Relaxed structures from a DFT study of interstitial H in amorphous In-Ga oxide (In:Ga = 1:1)

They can include metastable forms and reference structures, such as a clean host or a free molecule. Learned potentials proposed many of the starting structures, and made any amorphous part.

A periodic cell (Ga36HIn36O108, charge +1), relaxed in HSE06:
181
Lattice="13.2056 0 0 0 13.2056 0 0 0 13.2056" pbc="T T T"
O 12.22 3.347 0.033
Ga 1.819 6.483 0.187
In 10.527 4.655 0.499
O 6.359 8.464 0.532
Ga 12.521 8.838 0.6
In 0.973 3.294 0.751
O 7.16 3.345 0.75
Ga 5.833 4.559 0.807
O 9.148 6.418 0.837
O 4.444 3.212 0.869
O 2.989 7.627 0.991
Ga 2.452 9.375 1.034
In 6.543 12.773 0.959
O 9.647 2.575 1.138
O 11.843 11.083 1.397
O 1.712 11.914 1.422
O 4.545 0.131 1.538
O 1.604 5.169 1.476
Ga 7.477 9.491 1.615
In 11.32 1.501 1.651
O 0.697 9.446 1.668
O 7.752 11.3 1.724
O 9.292 9.246 1.773
O 2.137 1.881 1.922
O 5.421 5.87 1.99
In 4.889 7.954 2.013
Ga 3.982 1.854 2.056
Ga 9.978 7.536 2.061
O 11.744 8.074 2.079
O 3.817 9.926 2.118
In 9.794 11.234 2.318
Ga 0.208 11.512 2.417
In 8.086 2.568 2.547
O 12.885 2.702 2.478
O 10.772 5.16 2.481
O 10.156 0.074 2.648
O 6.989 0.848 2.679
In 3.648 11.858 2.693
O 12.882 0.05 2.97
O 6.558 8.871 3.067
Ga 0.874 1.431 3.196
O 7.19 4.307 3.335
In 2.35 5.836 3.415
Ga 12.977 8.679 3.386
In 12.104 4.265 3.748
Ga 5.668 5.32 3.742
O 9.339 7.195 3.749
O 3.872 7.276 3.701
O 4.513 1.867 3.833
O 0.866 7.325 3.822
In 8.996 5.154 3.921
O 9.562 3.096 4.018
O 0.227 10.487 3.997
O 3.972 4.582 4.084
Ga 5.95 0.689 4.19
O 2.296 12.332 4.202
O 5.083 12.236 4.331
In 11.179 13.133 4.444
O 10.392 11.099 4.467
O 0.842 4.722 4.587
Ga 7.12 8.351 4.703
O 1.579 1.768 4.824
O 6.546 6.597 4.797
O 11.793 8.673 4.917
O 12.022 2.569 5.077
O 11.518 5.734 5.21
Ga 4.2 3.162 5.301
Ga 10.193 7.723 5.327
O 7.637 11.763 5.29
Ga 2.684 0.455 5.481
In 4.004 8.134 5.525
O 8.664 8.949 5.512
Ga 1.581 11.045 5.461
Ga 10.226 2.459 5.593
Ga 12.011 10.462 5.638
Ga 5.89 11.149 5.608
O 9.716 0.691 5.729
O 6.786 1.247 5.735
In 0.175 6.606 5.653
O 5.785 9.303 5.669
O 12.503 12.381 5.784
O 5.828 3.834 5.92
O 8.866 5.439 5.936
Ga 9.104 10.695 5.873
O 2.878 9.814 6.004
In 0.678 3.232 6.088
O 2.295 6.881 6.168
O 3.851 1.53 6.367
Ga 8.087 0.125 6.46
O 2.97 3.866 6.701
In 6.918 5.659 6.679
O 0.36 10.289 6.702
O 2.129 12.436 6.773
O 4.86 6.646 6.952
In 10.602 5.191 7.104
Ga 3.31 5.665 7.087
O 10.483 7.369 7.082
O 10.687 10.382 7.058
Ga 6.668 2.684 7.165
O 10.197 3.123 7.256
O 5.504 11.661 7.354
O 0.082 7.644 7.49
O 8.599 11.747 7.541
O 0.453 1.861 7.614
O 12.929 4.689 7.553
In 1.712 8.967 7.635
In 12.998 13.123 7.625
O 7.872 1.313 8.037
Ga 3.478 2.305 8.098
O 7.381 4.191 8.098
O 7.352 7.19 8.091
In 3.631 12.029 8.185
O 11.001 0.067 8.425
In 11.448 8.637 8.391
O 5.272 2.604 8.451
Ga 10.241 11.607 8.592
In 5.453 7.892 8.717
O 3.461 8.532 8.667
In 9.794 1.804 8.843
H 2.366 4.608 8.787
O 2.488 5.59 8.765
In 7.001 11.263 8.888
O 10.092 5.717 9.037
In 0.418 6.171 8.966
O 3.428 0.669 9.1
In 13.076 3.183 9.159
Ga 8.788 7.048 9.193
O 0.76 12.43 9.299
O 2.265 3.022 9.374
O 9.68 8.583 9.545
O 11.523 10.543 9.612
O 6.311 9.539 9.712
O 1.149 9.581 9.669
O 5.283 6.168 9.838
In 6.1 1.458 9.919
O 11.043 3.276 9.852
O 12.432 7.507 9.925
In 6.658 4.692 9.985
O 3.741 11.161 10.032
Ga 0.05 10.964 10.124
O 8.911 11.485 10.089
O 6.24 12.683 10.129
In 1.739 0.88 10.328
O 0.529 4.742 10.466
O 13.113 1.658 10.559
Ga 10.136 4.867 10.638
In 2.996 9.31 10.602
O 7.266 2.905 10.737
O 8.256 5.998 10.755
O 9.689 1.105 10.913
Ga 2.306 4.283 10.919
O 4.26 4.135 11.144
In 9.829 9.75 11.236
In 4.521 12.483 11.443
Ga 4.486 6.238 11.498
O 4.493 8.177 11.508
Ga 8.968 12.724 11.504
O 4.956 1.309 11.726
In 11.465 2.146 11.681
Ga 12.123 7.237 11.655
O 2.644 5.983 11.83
In 6.103 9.524 11.84
O 11.067 5.828 11.945
O 2.533 13.067 11.945
O 9.694 3.719 12.016
O 8.113 8.899 11.985
O 13.192 11.419 11.979
Ga 4.038 2.739 12.318
O 2.154 2.915 12.258
O 11.418 8.856 12.346
O 10.044 11.52 12.446
In 8.23 2.376 12.494
O 6.002 5.717 12.541
O 2.44 10.104 12.545
In 7.767 6.944 12.62
O 7.816 0.335 12.702
O 5.641 11.348 12.755
Ga 1.654 11.756 12.79
O 0.276 7.396 12.931
Ga 11.723 11.982 12.962
O 11.827 0.571 13.102

A periodic cell (Ga36HIn36O108, charge +1), relaxed in r2SCAN:
181
Lattice="13.2056 0 0 0 13.2056 0 0 0 13.2056" pbc="T T T"
Ga 1.848 6.446 0.149
In 10.41 4.645 0.474
In 0.946 3.283 0.621
O 6.311 8.419 0.557
Ga 12.543 8.811 0.638
O 7.033 3.187 0.746
O 4.344 3.242 0.801
Ga 5.808 4.516 0.831
O 9.135 6.453 0.891
O 9.622 2.59 1.027
In 6.556 12.77 1.006
O 2.985 7.559 1.056
Ga 2.46 9.319 1.077
O 1.528 5.146 1.431
O 4.527 0.129 1.514
O 11.86 11.052 1.452
O 1.714 11.909 1.458
In 11.306 1.533 1.631
Ga 7.529 9.472 1.555
O 0.712 9.419 1.717
O 7.776 11.285 1.734
O 2.098 1.873 1.837
O 9.338 9.241 1.862
Ga 3.944 1.857 1.997
O 5.405 5.83 2.023
Ga 9.999 7.525 2.133
In 4.907 7.93 2.093
O 11.783 8.009 2.118
O 3.811 9.882 2.178
O 12.872 2.75 2.446
In 9.801 11.252 2.36
In 8.088 2.511 2.504
O 10.726 5.164 2.472
Ga 0.215 11.532 2.469
O 10.14 0.125 2.668
O 7.002 0.788 2.732
In 3.645 11.842 2.693
O 12.879 0.074 2.998
O 6.61 8.872 3.057
Ga 0.867 1.475 3.155
O 7.162 4.248 3.304
In 2.315 5.829 3.339
Ga 12.98 8.674 3.431
O 4.458 1.843 3.79
In 12.061 4.284 3.751
Ga 5.628 5.242 3.774
O 3.862 7.219 3.758
O 9.306 7.174 3.805
In 8.946 5.126 3.913
O 0.918 7.361 3.89
O 9.568 3.062 3.992
O 3.885 4.523 4.002
O 0.197 10.488 4.04
Ga 5.893 0.684 4.189
O 2.255 12.318 4.188
O 5.043 12.224 4.377
O 10.403 11.132 4.506
In 11.194 13.189 4.478
O 0.8 4.744 4.588
Ga 7.157 8.333 4.695
O 1.603 1.804 4.782
O 6.524 6.575 4.779
O 11.787 8.653 4.979
O 11.985 2.583 5.094
Ga 4.09 3.169 5.266
O 11.462 5.803 5.25
O 7.613 11.741 5.315
Ga 2.671 0.443 5.449
Ga 10.208 7.657 5.388
O 8.687 8.935 5.539
Ga 1.595 11.03 5.481
Ga 10.179 2.476 5.624
In 4.006 8.056 5.592
Ga 5.864 11.109 5.64
O 6.761 1.249 5.721
In 0.172 6.599 5.688
O 5.793 9.253 5.689
Ga 12.02 10.481 5.66
O 9.683 0.701 5.763
O 5.751 3.845 5.817
O 12.501 12.402 5.837
Ga 9.112 10.682 5.896
O 8.856 5.328 5.951
O 2.891 9.79 5.982
In 0.664 3.236 6.081
O 3.836 1.543 6.332
O 2.25 6.904 6.381
Ga 8.056 0.092 6.459
O 2.895 3.87 6.747
In 6.892 5.663 6.656
O 0.373 10.288 6.74
O 2.152 12.433 6.766
Ga 6.616 2.673 7.048
O 4.811 6.546 7.036
O 10.711 10.377 7.089
In 10.58 5.173 7.184
O 10.341 7.35 7.212
O 10.187 3.091 7.323
Ga 3.206 5.633 7.357
O 5.505 11.624 7.402
O 0 7.656 7.516
O 0.468 1.841 7.581
O 12.873 4.691 7.565
In 1.724 8.898 7.618
O 8.624 11.729 7.558
In 13.015 13.101 7.707
O 7.356 7.305 7.914
O 7.778 1.244 8.041
Ga 3.406 2.283 8.044
O 7.314 4.149 8.022
In 3.578 11.912 8.234
O 5.214 2.676 8.414
In 11.483 8.687 8.404
O 10.994 0.093 8.497
O 3.562 8.733 8.617
Ga 10.264 11.61 8.629
In 5.482 7.932 8.659
In 9.688 1.798 8.902
In 7.043 11.213 8.909
In 0.456 6.173 8.994
Ga 8.816 7.198 9.006
O 3.602 0.626 9.078
O 9.859 5.644 9.116
O 2.525 5.723 9.056
In 13.094 3.146 9.152
O 0.942 12.359 9.293
O 2.236 2.859 9.383
O 9.676 8.713 9.522
O 11.588 10.582 9.633
In 6.123 4.277 9.742
O 1.14 9.475 9.698
In 5.982 1.247 9.761
O 6.418 9.474 9.769
O 5.473 6.228 9.904
O 12.32 7.421 9.92
O 11.035 3.232 9.973
Ga 0.125 10.943 10.137
O 3.754 11.155 10.137
O 8.95 11.512 10.123
O 6.315 12.55 10.278
In 1.859 0.911 10.364
O 13.105 1.476 10.412
H 6.978 6.552 10.408
O 7.224 2.724 10.533
O 0.476 4.692 10.475
Ga 2.365 4.412 10.586
In 3 9.284 10.63
Ga 10.238 4.807 10.663
O 7.927 6.665 10.675
O 9.671 1.145 11.009
O 4.323 4.096 10.976
In 9.829 9.765 11.293
Ga 4.549 6.286 11.538
O 4.516 8.187 11.533
In 4.523 12.466 11.567
Ga 8.933 12.723 11.563
O 4.908 1.32 11.655
In 11.579 1.938 11.656
Ga 12.142 7.23 11.675
O 2.736 5.927 11.84
In 6.127 9.559 11.873
O 9.178 4.176 12.01
O 11.139 5.776 11.975
O 0.012 11.36 12
O 2.528 13.074 12.023
O 2.129 2.959 12.099
Ga 3.979 2.759 12.235
O 8.162 9.116 12.309
In 8.151 2.421 12.376
O 11.422 8.835 12.39
O 10.061 11.553 12.502
O 6.002 5.686 12.584
O 2.465 10.075 12.595
O 7.797 0.353 12.74
In 7.728 7.016 12.74
Ga 1.66 11.726 12.83
O 0.334 7.421 12.901
O 5.603 11.313 12.885
Ga 11.76 11.924 13.005
O 11.976 0.505 13.167
O 12.12 3.272 13.177

A periodic cell (Ga36HIn36O108, charge +1), relaxed in HSE06:
181
Lattice="13.2056 0 0 0 13.2056 0 0 0 13.2056" pbc="T T T"
Ga 1.871 6.441 0.158
In 10.431 4.643 0.472
In 0.95 3.299 0.636
O 6.323 8.458 0.576
Ga 12.56 8.755 0.622
O 7.068 3.253 0.742
O 4.38 3.217 0.797
Ga 5.798 4.536 0.829
O 9.157 6.466 0.874
O 9.622 2.586 1.048
O 3.004 7.59 1.014
In 6.558 12.786 0.987
Ga 2.458 9.339 1.056
O 1.563 5.151 1.449
O 1.703 11.895 1.45
O 4.535 0.126 1.533
O 11.847 11.084 1.463
In 11.295 1.532 1.637
Ga 7.494 9.504 1.616
O 0.706 9.4 1.694
O 7.768 11.31 1.744
O 2.101 1.891 1.854
O 9.303 9.257 1.879
Ga 3.947 1.855 2.004
O 5.393 5.836 2.039
Ga 9.983 7.548 2.126
In 4.889 7.933 2.088
O 11.765 8.023 2.111
O 3.814 9.901 2.146
O 12.864 2.738 2.441
In 9.799 11.256 2.367
In 8.08 2.547 2.503
O 10.732 5.121 2.471
Ga 0.206 11.537 2.469
O 10.162 0.113 2.675
O 6.993 0.827 2.705
In 3.651 11.841 2.695
O 12.888 0.071 3.016
O 6.579 8.865 3.083
Ga 0.862 1.479 3.158
O 7.186 4.286 3.311
In 2.316 5.82 3.374
Ga 12.977 8.67 3.424
In 12.08 4.283 3.749
O 3.82 7.255 3.745
O 4.473 1.859 3.792
Ga 5.646 5.248 3.78
O 9.332 7.158 3.8
In 8.98 5.121 3.931
O 0.874 7.324 3.883
O 9.537 3.058 4.011
O 3.905 4.548 4.045
O 0.21 10.478 4.025
Ga 5.904 0.692 4.178
O 2.283 12.3 4.198
O 5.075 12.221 4.35
O 10.398 11.124 4.502
In 11.193 13.164 4.476
O 0.808 4.725 4.594
Ga 7.126 8.336 4.723
O 1.579 1.783 4.795
O 6.489 6.586 4.811
O 11.777 8.662 4.961
O 11.985 2.594 5.083
Ga 4.112 3.169 5.284
O 11.477 5.768 5.254
O 7.629 11.734 5.318
Ga 10.205 7.673 5.381
Ga 2.655 0.437 5.46
O 8.676 8.93 5.529
Ga 1.612 11.007 5.478
Ga 10.19 2.469 5.617
In 4.002 8.035 5.596
Ga 5.877 11.114 5.625
O 6.763 1.228 5.728
In 0.169 6.583 5.694
O 5.773 9.262 5.693
Ga 12.024 10.468 5.663
O 9.701 0.695 5.76
O 5.775 3.823 5.833
O 12.485 12.388 5.841
Ga 9.116 10.673 5.894
O 8.846 5.351 5.957
O 2.881 9.75 5.987
In 0.649 3.227 6.085
O 3.822 1.54 6.33
O 2.249 6.875 6.363
Ga 8.072 0.093 6.457
In 6.891 5.663 6.671
O 0.38 10.273 6.718
O 2.916 3.859 6.763
O 2.174 12.404 6.763
Ga 6.628 2.659 7.066
O 4.806 6.55 7.05
O 10.704 10.365 7.085
In 10.569 5.179 7.176
O 10.375 7.343 7.185
O 10.179 3.101 7.306
Ga 3.204 5.627 7.357
O 5.521 11.62 7.384
O 0.016 7.651 7.509
O 0.437 1.842 7.585
O 12.889 4.683 7.567
In 1.72 8.901 7.624
O 8.619 11.723 7.558
In 12.981 13.112 7.691
O 7.815 1.266 8.034
O 7.278 4.159 8.042
O 7.345 7.288 7.952
Ga 3.409 2.282 8.052
In 3.624 11.94 8.206
O 5.224 2.636 8.429
In 11.474 8.656 8.406
O 10.982 0.075 8.485
O 3.543 8.692 8.633
Ga 10.254 11.594 8.626
In 5.47 7.923 8.681
In 9.73 1.791 8.88
In 7.041 11.213 8.901
In 0.472 6.162 8.977
O 3.552 0.622 9.06
O 9.862 5.644 9.115
O 2.525 5.712 9.052
Ga 8.786 7.172 9.064
In 13.122 3.152 9.165
O 0.861 12.374 9.283
O 2.235 2.851 9.395
O 9.687 8.672 9.54
O 11.568 10.558 9.624
In 6.085 4.279 9.741
O 1.144 9.501 9.691
In 6.015 1.273 9.807
O 6.395 9.492 9.758
O 11.057 3.225 9.947
O 5.477 6.235 9.934
O 12.356 7.418 9.907
Ga 0.099 10.941 10.132
O 3.728 11.171 10.098
O 8.941 11.512 10.12
O 6.266 12.557 10.216
In 1.83 0.872 10.322
O 13.116 1.509 10.445
O 0.488 4.704 10.465
H 6.976 6.517 10.454
O 7.191 2.764 10.583
Ga 2.372 4.413 10.597
Ga 10.265 4.792 10.649
In 3 9.31 10.615
O 7.923 6.621 10.717
O 9.685 1.149 10.986
O 4.32 4.082 10.974
In 9.839 9.756 11.287
O 4.523 8.23 11.523
In 4.503 12.464 11.529
Ga 4.55 6.336 11.555
Ga 8.964 12.732 11.552
O 4.885 1.306 11.65
In 11.576 1.963 11.661
Ga 12.152 7.214 11.655
O 2.755 5.937 11.845
In 6.139 9.578 11.87
O 9.265 4.102 12.005
O 11.138 5.775 11.961
O -0.001 11.383 11.991
O 2.513 13.068 11.991
O 2.136 3.009 12.136
Ga 3.972 2.754 12.234
O 8.157 9.099 12.254
In 8.155 2.427 12.391
O 11.443 8.822 12.374
O 10.072 11.544 12.474
O 5.983 5.741 12.617
O 2.449 10.089 12.574
O 7.8 0.359 12.713
In 7.725 7.05 12.767
O 5.618 11.346 12.839
Ga 1.647 11.735 12.821
O 0.331 7.372 12.901
Ga 11.755 11.931 13.012
O 11.923 0.517 13.164
O 12.137 3.281 13.179

A periodic cell (Ga36HIn36O108, charge -1), relaxed in r2SCAN:
181
Lattice="13.2056 0 0 0 13.2056 0 0 0 13.2056" pbc="T T T"
O 12.24 3.286 0.007
Ga 1.817 6.476 0.168
In 10.551 4.627 0.504
In 1.038 3.28 0.627
O 6.395 8.441 0.638
O 4.405 3.292 0.746
Ga 12.527 8.932 0.656
O 7.152 3.341 0.773
Ga 5.822 4.574 0.845
O 9.145 6.383 0.881
O 2.983 7.592 1.033
Ga 2.484 9.361 1.007
In 6.574 12.763 1.036
O 9.682 2.567 1.133
O 11.897 10.996 1.352
O 1.726 11.921 1.372
O 4.572 0.176 1.501
O 1.573 5.156 1.454
In 11.378 1.472 1.601
O 0.761 9.427 1.739
O 2.178 1.853 1.817
O 9.287 9.213 1.842
Ga 7.462 9.46 1.776
O 7.744 11.273 1.839
Ga 4.022 1.922 1.964
O 3.906 9.973 1.983
O 5.403 5.822 2.105
Ga 9.999 7.501 2.091
In 4.881 7.933 2.093
O 11.756 8.069 2.099
In 9.825 11.217 2.329
O 12.955 2.66 2.434
In 8.139 2.549 2.548
O 10.837 5.163 2.476
Ga 0.295 11.46 2.458
O 10.176 0.068 2.612
In 3.642 11.873 2.685
O 7.028 0.832 2.755
O 12.895 0.018 2.89
Ga 0.944 1.361 3.123
O 6.505 8.873 3.23
O 7.275 4.282 3.371
In 2.299 5.873 3.381
Ga 12.93 8.615 3.472
O 4.699 2.336 3.64
In 12.098 4.106 3.738
O 3.69 7.44 3.715
Ga 5.705 5.176 3.84
O 9.35 7.178 3.791
O 0.754 7.221 3.946
O 9.691 3.07 3.987
In 9.096 5.13 3.963
O 0.096 10.423 4.024
O 2.087 12.153 4.064
Ga 5.87 0.979 4.186
O 3.894 4.765 4.222
In 11.224 0.009 4.427
H 4.885 10.601 4.422
O 4.553 12.92 4.41
O 10.322 11.152 4.489
O 0.846 4.595 4.569
O 1.747 1.659 4.717
O 6.457 6.571 4.849
Ga 7.023 8.319 4.878
O 12.031 2.278 5.029
O 11.708 8.688 4.956
O 11.475 5.508 5.215
Ga 2.961 0.311 5.299
Ga 4.096 3.275 5.329
O 7.416 11.745 5.339
Ga 10.108 7.835 5.354
O 8.608 9.006 5.518
Ga 1.568 10.983 5.456
Ga 10.224 2.384 5.601
In 3.982 7.978 5.64
O 9.625 0.642 5.702
O 6.804 1.386 5.721
Ga 11.972 10.48 5.652
Ga 5.703 10.952 5.691
In 0.138 6.374 5.773
O 12.473 12.371 5.782
O 5.792 3.901 5.868
Ga 9.013 10.771 5.853
In 0.788 3.085 6.029
O 8.783 5.289 5.97
O 2.799 9.685 5.967
O 5.827 9.03 6.171
O 3.854 1.628 6.305
Ga 7.976 0.121 6.436
O 2.221 6.835 6.39
In 6.863 5.652 6.727
O 2.235 12.411 6.652
O 2.883 3.879 6.798
O 0.33 10.318 6.753
Ga 6.634 2.734 7.137
In 10.54 5.149 7.113
O 4.793 6.5 7.087
O 10.41 7.319 7.054
O 10.634 10.357 7.064
O 10.224 3.057 7.256
Ga 3.189 5.623 7.428
O 5.416 11.645 7.397
O 12.978 4.699 7.5
O 13.17 7.622 7.501
O 8.574 11.775 7.523
O 0.454 1.813 7.584
In 1.674 8.869 7.608
In 13.05 13.06 7.623
O 7.412 7.212 8.048
O 7.802 1.288 8.058
Ga 3.454 2.277 8.059
O 7.351 4.187 8.144
In 3.491 11.942 8.252
O 11.025 0.039 8.417
O 5.242 2.662 8.425
In 11.413 8.601 8.379
In 5.521 8.012 8.569
O 3.542 8.726 8.597
Ga 10.243 11.585 8.57
In 9.767 1.755 8.844
In 6.968 11.276 8.889
In 0.413 6.172 9.026
O 3.521 0.639 9.089
In 13.085 3.162 9.118
O 10.119 5.721 9.055
O 2.489 5.778 9.106
Ga 8.763 7.008 9.235
O 0.934 12.367 9.249
O 2.24 2.9 9.368
O 9.66 8.557 9.554
O 11.547 10.532 9.598
O 1.166 9.526 9.655
In 6.113 1.437 9.825
O 11.024 3.257 9.826
O 6.348 9.548 9.766
O 5.416 6.4 9.923
In 6.5 4.666 10.02
O 12.401 7.522 9.972
Ga 0.09 10.942 10.077
O 3.821 11.174 10.126
O 8.933 11.447 10.068
O 6.413 12.694 10.264
In 1.811 0.976 10.368
O 13.064 1.541 10.458
O 0.457 4.682 10.484
Ga 2.373 4.441 10.574
Ga 10.114 4.85 10.65
In 3.026 9.308 10.588
O 7.273 2.89 10.708
O 8.258 5.939 10.781
O 9.647 1.069 10.902
O 4.373 4.199 10.954
In 9.834 9.738 11.235
Ga 4.499 6.35 11.517
In 4.577 12.536 11.505
Ga 8.893 12.694 11.49
In 11.466 2.107 11.632
O 4.967 1.378 11.661
Ga 12.113 7.252 11.709
O 4.45 8.251 11.677
O 2.697 5.947 11.86
In 6.121 9.53 11.906
O 13.186 11.415 11.923
O 9.71 3.679 12.018
O 11.052 5.826 11.967
O 8.122 8.876 12.01
O 2.555 13.086 11.966
O 2.185 2.97 12.08
Ga 4.044 2.847 12.171
O 11.398 8.866 12.403
In 8.202 2.368 12.481
O 2.374 10.073 12.515
O 10.002 11.508 12.468
O 5.977 5.741 12.593
In 7.776 6.924 12.645
O 7.853 0.324 12.785
O 5.679 11.365 12.813
Ga 1.646 11.752 12.75
Ga 11.714 11.937 12.932
O 11.848 0.526 13.049
O 0.284 7.437 12.959

A periodic cell (Ga36HIn36O108, charge -1), relaxed in HSE06:
181
Lattice="13.2056 0 0 0 13.2056 0 0 0 13.2056" pbc="T T T"
O 12.253 3.298 0.007
Ga 1.839 6.48 0.176
In 10.566 4.626 0.51
In 1.039 3.301 0.643
O 6.387 8.472 0.645
O 4.442 3.275 0.736
Ga 12.538 8.889 0.651
O 7.181 3.387 0.767
Ga 5.824 4.587 0.836
O 9.168 6.405 0.872
O 2.998 7.62 1.01
Ga 2.481 9.381 0.995
In 6.574 12.774 1.013
O 9.68 2.559 1.144
O 11.884 11.015 1.367
O 1.707 11.921 1.356
O 4.575 0.185 1.483
O 1.597 5.17 1.47
In 11.368 1.465 1.61
O 0.755 9.421 1.716
O 2.18 1.879 1.834
Ga 7.448 9.484 1.787
O 7.746 11.293 1.821
O 9.27 9.231 1.875
Ga 4.028 1.928 1.964
O 3.891 9.993 1.986
O 5.398 5.835 2.093
Ga 9.984 7.524 2.099
In 4.87 7.948 2.092
O 11.749 8.064 2.1
O 12.939 2.657 2.431
In 9.822 11.224 2.352
In 8.127 2.575 2.545
O 10.826 5.114 2.487
Ga 0.285 11.463 2.461
O 10.192 0.061 2.628
O 7.018 0.86 2.731
In 3.621 11.896 2.655
O 12.897 0.02 2.901
Ga 0.933 1.371 3.122
O 6.501 8.869 3.233
O 7.272 4.307 3.366
In 2.295 5.867 3.41
Ga 12.921 8.606 3.478
O 4.714 2.358 3.631
O 3.693 7.427 3.714
In 12.096 4.097 3.753
Ga 5.702 5.199 3.822
O 9.372 7.159 3.798
O 9.64 3.069 4.014
In 9.09 5.124 3.982
O 0.738 7.206 3.957
O 0.09 10.409 4.008
O 2.08 12.126 4.048
Ga 5.868 0.985 4.172
O 3.905 4.771 4.234
O 4.519 12.957 4.34
In 11.227 0.003 4.435
H 4.879 10.663 4.447
O 10.325 11.15 4.492
O 0.841 4.58 4.575
O 1.717 1.637 4.725
O 6.456 6.563 4.861
Ga 7.028 8.304 4.874
O 12.014 2.278 5.02
O 11.698 8.691 4.952
O 11.487 5.484 5.239
Ga 2.957 0.306 5.281
Ga 4.119 3.277 5.334
O 7.447 11.725 5.346
Ga 10.111 7.832 5.364
Ga 1.602 10.961 5.447
O 8.611 8.993 5.517
Ga 10.217 2.38 5.604
In 3.985 7.955 5.639
O 9.633 0.636 5.705
O 6.787 1.347 5.728
Ga 11.986 10.473 5.652
Ga 5.746 10.919 5.701
In 0.14 6.36 5.788
O 12.455 12.367 5.8
O 5.808 3.881 5.889
Ga 9.033 10.755 5.86
In 0.8 3.082 6.035
O 8.776 5.313 5.981
O 2.804 9.642 5.962
O 5.828 9.013 6.149
O 3.835 1.632 6.286
Ga 7.987 0.111 6.437
O 2.223 6.808 6.38
O 2.3 12.369 6.626
In 6.854 5.642 6.74
O 0.352 10.302 6.718
O 2.895 3.871 6.805
In 10.523 5.149 7.117
O 4.79 6.501 7.093
O 10.434 7.313 7.058
O 10.641 10.35 7.064
Ga 6.631 2.711 7.151
O 10.219 3.063 7.253
Ga 3.191 5.616 7.429
O 5.464 11.62 7.397
O 13.008 4.703 7.51
O 13.187 7.623 7.506
O 8.575 11.76 7.533
O 0.418 1.828 7.584
In 1.678 8.874 7.607
In 12.985 13.094 7.624
O 7.83 1.301 8.049
Ga 3.452 2.267 8.056
O 7.397 7.199 8.069
O 7.306 4.185 8.166
In 3.562 11.949 8.21
O 10.994 0.033 8.424
O 5.244 2.589 8.424
In 11.413 8.581 8.393
In 5.512 8.001 8.592
O 3.534 8.704 8.604
Ga 10.233 11.571 8.575
In 9.781 1.764 8.844
In 6.985 11.27 8.904
O 3.453 0.62 9.04
In 0.439 6.172 9.017
In 13.101 3.178 9.131
O 10.085 5.7 9.055
O 2.498 5.767 9.105
O 0.843 12.382 9.231
Ga 8.75 7 9.255
O 2.247 2.887 9.382
O 9.67 8.535 9.576
O 1.165 9.544 9.647
O 11.531 10.514 9.593
O 11.036 3.257 9.83
O 6.339 9.553 9.767
In 6.144 1.457 9.858
O 5.42 6.399 9.936
In 6.508 4.679 10.047
O 12.412 7.499 9.966
Ga 0.068 10.94 10.07
O 3.791 11.19 10.092
O 8.928 11.452 10.083
O 6.354 12.701 10.21
In 1.781 0.927 10.31
O 13.074 1.57 10.471
O 0.471 4.695 10.475
Ga 2.382 4.438 10.585
In 3.024 9.331 10.574
O 7.27 2.909 10.748
Ga 10.13 4.843 10.655
O 8.257 5.944 10.803
O 9.667 1.08 10.899
O 4.386 4.198 10.957
In 9.83 9.728 11.245
Ga 4.502 6.375 11.523
In 4.559 12.537 11.471
Ga 8.939 12.706 11.499
O 4.933 1.372 11.63
In 11.481 2.117 11.64
O 4.453 8.277 11.65
Ga 12.123 7.238 11.7
O 2.714 5.959 11.865
In 6.12 9.538 11.909
O 13.178 11.425 11.916
O 2.535 13.082 11.926
O 9.731 3.677 12.029
O 11.062 5.818 11.968
O 8.114 8.874 12.009
O 2.192 3.031 12.116
Ga 4.039 2.849 12.166
O 11.41 8.852 12.397
In 8.223 2.38 12.502
O 2.376 10.088 12.503
O 10.023 11.501 12.452
O 5.978 5.774 12.603
In 7.784 6.933 12.657
Ga 1.637 11.758 12.736
O 7.85 0.335 12.757
O 5.68 11.386 12.775
Ga 11.721 11.938 12.948
O 0.286 7.41 12.959
O 11.816 0.531 13.056
